Relaxed point defects in Ba2TaGaO6 (P-3m1)

Each is one defect in a periodic cell, named by the atoms that it adds and removes. Nearby atoms may have rearranged, and its site needn't be the most stable one. Unless it was free, the lattice is the bulk crystal's, which may come from another functional.

One interstitial Cu atom (Ba18CuGa9O54Ta9, charge +1), loosely relaxed in r2SCAN:
91
Lattice="8.6605 5.0001 0 0 10.0002 0 0 0 14.0937" pbc="T T T"
Ta 0.025 0.014 0.003
Ta 2.86 5.014 0.001
Ta 5.772 9.968 0.002
Ba 5.774 13.332 0.954
O 1.424 0.823 1.14
O 2.891 3.358 1.119
O 1.461 5.821 1.14
O 4.309 5.816 1.119
O 7.236 5.817 1.119
O 5.772 8.353 1.139
O 4.353 10.822 1.119
O 7.192 10.823 1.118
O 8.656 13.357 1.118
Ba -0.001 3.332 1.451
Ba 2.886 8.332 1.451
Ga 2.888 1.667 2.106
Ga 5.773 6.664 2.106
Ga 8.659 11.666 2.105
Cu 5.777 3.335 3.513
Ba 2.881 5.004 3.536
O 5.77 5.207 3.508
Ba 0.006 10.002 3.533
Ba 5.775 9.991 3.535
O 4.153 12.394 3.509
O 7.397 12.392 3.507
O 1.574 2.421 3.552
O 0.005 5.149 3.552
O 1.315 7.42 3.553
O 4.463 7.429 3.552
O 7.083 7.428 3.553
O 2.879 10.151 3.553
Ta 0.021 6.652 4.889
Ta 5.772 6.692 4.888
Ta 2.865 11.653 4.888
Ba 2.886 8.332 5.715
Ba 8.659 8.334 5.715
O 1.432 0.828 5.922
O 2.9 3.337 5.918
O 1.452 5.827 5.924
O 4.332 5.819 5.919
O 7.212 5.818 5.918
O 5.772 8.344 5.923
O 4.34 10.842 5.919
O 7.205 10.844 5.919
O 8.645 13.337 5.917
Ba 5.77 3.332 6.101
Ga 0.001 0 7.061
Ga 2.883 5.001 7.062
Ga 5.773 9.996 7.061
O -0.001 1.658 8.188
O 1.449 4.168 8.189
O 4.322 4.17 8.229
O 2.886 6.659 8.189
O 1.436 9.169 8.186
O 4.336 9.169 8.189
O 7.21 9.169 8.187
O 5.773 11.658 8.229
O 7.223 14.169 8.228
Ba 0.007 6.66 8.417
Ba 5.773 6.676 8.417
Ba 2.879 11.66 8.416
Ta 2.885 8.333 9.237
Ta 8.658 8.332 9.237
Ta 5.772 3.332 9.313
Ba 0.011 0.008 10.564
O 1.313 2.575 10.556
O 4.448 2.569 10.576
O 5.772 4.86 10.576
Ba 2.87 5.008 10.566
O 1.569 7.576 10.556
O 4.198 7.572 10.556
O 7.345 7.572 10.556
O 8.657 9.85 10.556
O 2.886 9.851 10.556
Ba 5.771 9.983 10.565
O 7.095 12.568 10.577
Ga 5.772 3.332 11.958
Ga 2.885 8.333 11.98
Ga 8.659 8.333 11.981
Ba 2.876 1.661 12.66
Ba 0.007 6.66 12.66
Ba 5.77 6.677 12.659
O 4.302 4.182 12.934
O 7.243 4.181 12.933
O 5.773 11.634 12.934
O 0.008 1.642 12.956
O 1.457 4.185 12.958
O 2.875 6.643 12.958
O 1.427 9.186 12.958
O 4.354 9.169 12.956
O 7.191 9.168 12.958

One interstitial Cu atom (Ba18CuGa9O54Ta9, charge +3, atomic moments summing to 1.9 μB), loosely relaxed in r2SCAN:
91
Lattice="8.6605 5.0001 0 0 10.0002 0 0 0 14.0937" pbc="T T T"
Ba 5.765 13.326 0.863
O 2.899 3.353 1.12
O 1.464 5.81 1.142
O 4.31 5.794 1.12
O 7.222 5.795 1.121
O 5.765 8.359 1.143
O 1.406 10.81 1.143
O 4.354 10.831 1.119
O 7.174 10.833 1.121
O 8.629 13.354 1.122
Ba 2.879 8.323 1.381
Ba 8.653 8.328 1.382
Ga 5.766 6.664 2.056
Ga 2.875 11.658 2.056
Ga 8.655 11.66 2.055
Ba 0.057 0.033 3.511
O 1.664 2.447 3.533
Cu 5.756 3.329 3.526
Ba 2.812 5.03 3.506
O 5.77 5.09 3.503
O 4.476 7.315 3.534
O 7.061 7.317 3.536
O 1.204 7.451 3.535
Ba 5.762 9.916 3.508
O 2.954 10.208 3.534
O 8.573 10.215 3.534
O 4.238 12.437 3.504
O 7.285 12.447 3.503
Ta 0.011 6.648 4.947
Ta 5.767 6.686 4.948
Ta 2.853 11.643 4.948
Ba 2.876 8.326 5.761
Ba 8.651 8.325 5.761
O 2.904 3.339 5.909
O 1.434 5.825 5.908
O 4.323 5.795 5.909
O 7.205 5.794 5.912
O 5.763 8.328 5.909
O 1.431 10.824 5.911
O 4.345 10.843 5.911
O 7.181 10.843 5.91
O 8.622 13.34 5.91
Ba 5.762 13.325 6.196
Ga 2.883 4.988 7.103
Ga 5.763 10 7.103
Ga 8.643 14.988 7.103
O 1.432 4.161 8.169
O 4.311 4.162 8.238
O 2.874 6.657 8.169
O 8.651 6.656 8.172
O 1.432 9.161 8.17
O 4.322 9.157 8.171
O 7.204 9.158 8.169
O 5.763 11.648 8.24
O 7.216 14.163 8.24
Ba 5.762 6.662 8.472
Ba 2.872 11.656 8.473
Ba 8.653 11.657 8.472
Ta 2.875 8.325 9.245
Ta 8.649 8.325 9.245
Ta 5.763 13.325 9.336
O 4.188 7.566 10.55
O 2.878 9.842 10.549
O 8.648 9.843 10.549
Ba 0.006 0.002 10.571
O 1.304 2.57 10.55
O 5.763 4.854 10.578
Ba 2.859 5.002 10.567
O 1.562 7.568 10.55
O 7.336 7.567 10.55
Ba 5.762 9.973 10.57
O 4.439 12.562 10.579
O 7.087 12.561 10.578
Ga 2.878 8.327 11.976
Ga 8.651 8.327 11.976
Ga 5.765 13.327 11.954
Ba 5.765 6.668 12.64
Ba 2.869 11.654 12.64
Ba 8.657 11.656 12.642
O 4.29 4.178 12.916
O 5.764 11.623 12.916
O 7.239 14.179 12.915
O 1.447 4.176 12.962
O 2.87 6.641 12.962
O 8.659 6.641 12.962
O 1.423 9.175 12.963
O 4.342 9.161 12.962
O 7.188 9.162 12.963
Ta 2.86 5.004 14.073
Ta 0.01 10.004 14.072
Ta 5.765 9.972 14.073

One interstitial Cu atom (Ba18CuGa9O54Ta9, charge -1), loosely relaxed in r2SCAN:
91
Lattice="8.6605 5.0001 0 0 10.0002 0 0 0 14.0937" pbc="T T T"
Ta 2.914 5.057 0.024
Ta 5.847 9.973 0.017
Cu 2.026 10.524 0.526
O 6.688 5.602 0.767
O 7.372 10.781 1.046
O 1.475 5.874 1.128
O 5.881 8.306 1.117
O 8.56 13.321 1.085
O 3.019 3.553 1.236
O 4.193 5.952 1.2
O 4.783 10.773 1.353
O 0.374 0.93 1.455
Ba 0.081 3.417 1.454
Ba 5.786 13.254 1.47
Ba 2.976 8.223 1.608
Ga 3.088 11.718 2.049
Ga 5.791 6.624 2.079
Ga 0.017 6.678 2.108
O 5.775 5.11 3.535
O 7.111 7.343 3.494
Ba 2.916 4.968 3.571
O 0.036 5.111 3.58
O 1.324 7.402 3.55
O 4.49 7.423 3.601
Ba 5.847 9.94 3.582
O 4.228 12.375 3.559
O 7.37 12.38 3.562
O 1.6 2.433 3.656
Ba 0.024 9.92 3.669
O 2.915 10.018 3.736
Ta 2.885 11.6 4.847
Ta 0.035 6.625 4.88
Ta 5.804 6.631 4.853
Ba 0.047 3.293 5.727
Ba 5.778 13.288 5.704
Ba 2.929 8.3 5.777
O 1.493 5.804 5.922
O 4.363 5.812 5.927
O 7.251 5.796 5.917
O 5.834 8.297 5.926
O 7.256 10.803 5.931
O 2.944 3.306 5.957
O 0.04 8.283 5.961
O 1.458 10.813 5.989
O 4.39 10.815 5.951
Ga 2.918 4.96 7.053
Ga 0.033 9.987 7.072
Ga 5.791 9.998 7.053
O 0.002 1.665 8.193
O 1.465 4.165 8.187
O 4.35 4.18 8.184
O 2.887 6.657 8.224
O 1.454 9.169 8.227
O 4.35 9.16 8.202
O 7.224 9.189 8.189
O 5.79 11.669 8.168
O 7.255 14.175 8.172
Ba 0.03 6.664 8.397
Ba 5.787 6.671 8.381
Ba 2.91 11.675 8.351
Ta 0.004 3.341 9.239
Ta 5.82 13.345 9.213
Ta 2.913 8.337 9.279
O 1.316 2.569 10.545
O 4.475 2.597 10.522
O 0.048 4.859 10.546
O 5.794 4.859 10.511
O 4.219 7.581 10.55
O 7.341 7.592 10.52
O 7.097 12.529 10.488
Ba 0.008 0.014 10.572
Ba 2.899 5.04 10.555
O 1.578 7.643 10.62
O 2.929 9.875 10.575
Ba 5.813 10.006 10.566
Ga 0.02 3.317 11.995
Ga 5.736 13.311 11.951
Ga 2.88 8.408 12.057
Ba 2.962 1.805 12.431
Ba 5.734 6.713 12.598
Ba 0.011 6.655 12.693
O 7.228 14.049 12.769
O 4.319 4.238 12.939
O 8.578 6.602 12.905
O 2.879 6.695 12.94
O 7.249 9.179 12.898
O 5.751 11.628 12.944
O 1.49 4.151 12.986
O 4.376 9.202 13
O 1.496 9.33 13.107
Ta 8.357 4.978 14.083

One interstitial Cu atom (Ba18CuGa9O54Ta9, atomic moments summing to 0.8 μB), loosely relaxed in r2SCAN:
91
Lattice="8.6605 5.0001 0 0 10.0002 0 0 0 14.0937" pbc="T T T"
Ta 2.891 5.001 0.012
Ta 8.504 4.991 0.016
Cu 2.404 10.387 0.395
O 6.957 5.705 0.966
O 1.448 5.825 1.126
O 5.804 8.319 1.124
O 7.254 10.809 1.112
O 8.619 13.328 1.11
O 2.919 3.451 1.209
O 4.249 5.841 1.19
O 4.551 10.771 1.242
O 0.847 0.906 1.4
Ba 8.653 8.369 1.435
Ba 5.761 13.288 1.435
Ba 2.932 8.115 1.636
Ga 5.773 6.639 2.122
Ga 8.647 11.658 2.119
Ga 2.947 1.741 2.19
O 7.102 7.364 3.514
Ba 5.802 9.969 3.544
O 1.62 2.455 3.609
Ba 2.896 4.95 3.581
O 0.005 5.128 3.557
O 5.761 5.123 3.56
O 1.321 7.397 3.565
O 4.479 7.42 3.587
O 2.883 10.109 3.632
O 4.236 12.399 3.584
O 7.361 12.41 3.555
Ba 8.642 14.949 3.604
Ta 0.008 6.636 4.879
Ta 5.793 6.641 4.879
Ta 2.892 11.624 4.898
Ba 0.014 3.314 5.71
Ba 5.778 13.307 5.712
Ba 2.903 8.308 5.754
O 1.464 5.807 5.92
O 4.339 5.827 5.929
O 7.238 5.81 5.921
O 0.022 8.307 5.937
O 5.808 8.318 5.919
O 4.358 10.808 5.943
O 7.225 10.814 5.923
O 2.919 3.315 5.959
O 1.442 10.822 5.957
Ga 2.901 4.988 7.059
Ga 0.016 9.993 7.063
Ga 5.788 9.994 7.052
O 1.459 4.175 8.192
O 4.345 4.192 8.191
O 2.881 6.663 8.213
O 8.658 6.667 8.189
O 1.446 9.171 8.207
O 4.352 9.158 8.196
O 7.215 9.184 8.191
O 5.788 11.67 8.175
O 7.253 14.18 8.181
Ba 0.018 6.67 8.396
Ba 5.786 6.674 8.395
Ba 2.904 11.675 8.363
Ta 0.002 3.345 9.226
Ta 5.808 13.348 9.207
Ta 2.903 8.353 9.257
O 1.316 2.573 10.525
O 4.48 2.596 10.513
O 5.793 4.851 10.544
Ba 2.897 5.057 10.548
O 7.094 12.557 10.526
Ba 0.009 0.008 10.572
O 0.028 4.854 10.555
O 1.584 7.623 10.61
O 4.204 7.574 10.563
O 7.352 7.588 10.551
O 2.918 9.875 10.55
Ba 5.806 9.998 10.564
Ga -0.001 3.322 11.984
Ga 2.906 8.353 12.023
Ga 5.79 13.328 11.961
Ba 2.95 1.837 12.375
Ba 0.008 6.656 12.698
Ba 5.762 6.677 12.665
O 1.493 4.155 12.949
O 8.639 6.613 12.936
O 4.389 9.185 12.944
O 5.773 11.632 12.938
O 7.254 14.112 12.87
O 4.328 4.199 12.96
O 2.894 6.659 12.976
O 7.25 9.176 12.958
O 1.517 9.273 13.061
Ta 5.803 9.979 14.09

One interstitial Cu atom (Ba18CuGa9O54Ta9, charge +2, atomic moments summing to 0.9 μB), loosely relaxed in r2SCAN:
91
Lattice="8.6605 5.0001 0 0 10.0002 0 0 0 14.0937" pbc="T T T"
Ba 5.761 3.338 0.885
O 1.42 0.821 1.148
O 2.894 3.361 1.116
O 1.465 5.82 1.145
O 4.307 5.811 1.117
O 7.229 5.799 1.125
O 5.771 8.357 1.148
O 4.364 10.838 1.125
O 7.187 10.827 1.124
O 8.649 13.361 1.123
Ba 2.889 8.336 1.418
Ba 8.657 8.329 1.417
Ga 2.895 1.68 2.088
Ga 0 6.665 2.083
Ga 5.765 6.651 2.088
Ba 0.049 0.034 3.526
O 1.615 2.435 3.547
O 4.208 2.485 3.515
Ba 2.855 5.016 3.519
O 5.723 5.117 3.513
O 7.067 7.343 3.537
O 1.269 7.44 3.55
O 4.47 7.386 3.55
Ba 5.766 9.941 3.523
O 2.947 10.207 3.537
O 7.367 12.408 3.487
Cu 5.831 13.305 3.523
O 8.63 10.176 3.553
Ta 2.872 1.671 4.916
Ta 0.038 6.642 4.923
Ta 5.76 6.677 4.916
Ba 2.889 8.342 5.738
Ba 8.654 8.323 5.738
O 2.906 3.346 5.924
O 1.454 5.826 5.925
O 4.327 5.808 5.924
O 7.213 5.803 5.91
O 5.774 8.329 5.91
O 1.447 10.834 5.909
O 7.198 10.848 5.905
O 4.353 10.85 5.911
O 8.637 13.341 5.905
Ba 5.768 3.335 6.169
Ga 2.887 4.998 7.092
Ga 8.658 4.998 7.075
Ga 5.773 10.001 7.077
O 0 1.662 8.174
O 1.444 4.168 8.182
O 4.322 4.169 8.238
O 2.884 6.663 8.182
O 1.44 9.168 8.171
O 4.333 9.166 8.174
O 7.213 9.166 8.171
O 5.774 11.656 8.233
O 7.225 14.169 8.233
Ba 2.878 1.663 8.446
Ba 0.004 6.663 8.449
Ba 5.771 6.673 8.445
Ta 2.884 8.334 9.242
Ta 8.657 8.332 9.242
Ta 5.773 13.332 9.328
Ba 0.014 0.01 10.57
O 1.311 2.576 10.554
O 4.449 2.568 10.579
O 5.773 4.86 10.579
Ba 2.866 5.009 10.569
O 1.567 7.578 10.552
O 4.196 7.575 10.554
O 7.343 7.572 10.552
O 2.886 9.852 10.553
O 8.652 9.85 10.553
Ba 5.77 9.981 10.57
O 7.095 12.568 10.58
Ga 5.771 3.333 11.958
Ga 2.883 8.335 11.978
Ga 8.656 8.333 11.978
Ba 2.875 1.662 12.654
Ba 0.001 6.664 12.653
Ba 5.77 6.676 12.654
O 4.296 4.185 12.924
O 7.244 4.183 12.926
O 5.772 11.632 12.927
O 0.005 1.648 12.966
O 1.45 4.187 12.96
O 2.871 6.648 12.96
O 1.429 9.186 12.964
O 4.348 9.169 12.965
O 7.191 9.167 12.964
Ta 0.022 0.013 14.088
Ta 2.857 5.015 14.081
Ta 5.772 9.972 14.088
